Relaxed crystal structures

Ca3SnO (Pm-3m), relaxed in r2SCAN+rVV10:
{"group": "Pm-3m", "cell": {"a": 4.799}, "sites": [["Ca", "3c", 0, 0.5, 0.5], ["Sn", "1a", 0, 0, 0], ["O", "1b", 0.5, 0.5, 0.5]]}

Ba3SnO (Pm-3m), relaxed in r2SCAN+rVV10:
{"group": "Pm-3m", "cell": {"a": 5.436}, "sites": [["Ba", "3c", 0, 0.5, 0.5], ["Sn", "1a", 0, 0, 0], ["O", "1b", 0.5, 0.5, 0.5]]}

Zr3GaO (Cmcm), relaxed in r2SCAN+rVV10:
{"group": "Cmcm", "cell": {"a": 3.472, "b": 11.138, "c": 8.693}, "sites": [["Zr", "4c", 0, 0.0546, 0.25], ["Zr", "8f", 0, 0.368, 0.0501], ["Ga", "4c", 0, 0.7474, 0.25], ["O", "4a", 0, 0, 0]]}

Ti3CuO (Cmcm), relaxed in r2SCAN+rVV10:
{"group": "Cmcm", "cell": {"a": 3.06, "b": 10.32, "c": 8.15}, "sites": [["Ti", "4c", 0, 0.0479, 0.25], ["Ti", "8f", 0, 0.37, 0.0493], ["Cu", "4c", 0, 0.7468, 0.25], ["O", "4a", 0, 0, 0]]}

Ca3PbO (Pm-3m), relaxed in r2SCAN+rVV10:
{"group": "Pm-3m", "cell": {"a": 4.816}, "sites": [["Ca", "3c", 0, 0.5, 0.5], ["Pb", "1a", 0, 0, 0], ["O", "1b", 0.5, 0.5, 0.5]]}

Nd3ZnO (Cmcm), relaxed in r2SCAN+rVV10:
{"group": "Cmcm", "cell": {"a": 3.763, "b": 12.498, "c": 9.822}, "sites": [["Nd", "4c", 0, 0.055, 0.25], ["Nd", "8f", 0, 0.3716, 0.0524], ["Zn", "4c", 0, 0.7492, 0.25], ["O", "4a", 0, 0, 0]]}

Sr3SnO (Pm-3m), relaxed in r2SCAN+rVV10:
{"group": "Pm-3m", "cell": {"a": 5.121}, "sites": [["Sr", "3c", 0, 0.5, 0.5], ["Sn", "1a", 0, 0, 0], ["O", "1b", 0.5, 0.5, 0.5]]}

Sr3PbO (Pm-3m), relaxed in r2SCAN+rVV10:
{"group": "Pm-3m", "cell": {"a": 5.14}, "sites": [["Sr", "3c", 0, 0.5, 0.5], ["Pb", "1a", 0, 0, 0], ["O", "1b", 0.5, 0.5, 0.5]]}

Ba3PbO (Pm-3m), relaxed in r2SCAN+rVV10:
{"group": "Pm-3m", "cell": {"a": 5.453}, "sites": [["Ba", "3c", 0, 0.5, 0.5], ["Pb", "1a", 0, 0, 0], ["O", "1b", 0.5, 0.5, 0.5]]}

Sr3CdO (P4/mmm), relaxed in r2SCAN+rVV10:
{"group": "P4/mmm", "cell": {"a": 5.225, "c": 5.114}, "sites": [["Sr", "1a", 0, 0, 0], ["Sr", "2e", 0, 0.5, 0.5], ["Cd", "1c", 0.5, 0.5, 0], ["O", "1b", 0, 0, 0.5]]}

Ba3CdO (I4/mcm), relaxed in r2SCAN+rVV10:
{"group": "I4/mcm", "cell": {"a": 7.738, "c": 10.933}, "sites": [["Ba", "4a", 0, 0, 0.25], ["Ba", "8h", 0.2109, 0.7109, 0], ["Cd", "4b", 0, 0.5, 0.25], ["O", "4c", 0, 0, 0]]}

La3ZnO (Cmcm), relaxed in r2SCAN+rVV10:
{"group": "Cmcm", "cell": {"a": 3.852, "b": 12.726, "c": 10.093}, "sites": [["La", "4c", 0, 0.0537, 0.25], ["La", "8f", 0, 0.3721, 0.0505], ["Zn", "4c", 0, 0.7503, 0.25], ["O", "4a", 0, 0, 0]]}

LaZn (Pm-3m), relaxed in r2SCAN+rVV10:
{"group": "Pm-3m", "cell": {"a": 3.73}, "sites": [["La", "1a", 0, 0, 0], ["Zn", "1b", 0.5, 0.5, 0.5]]}
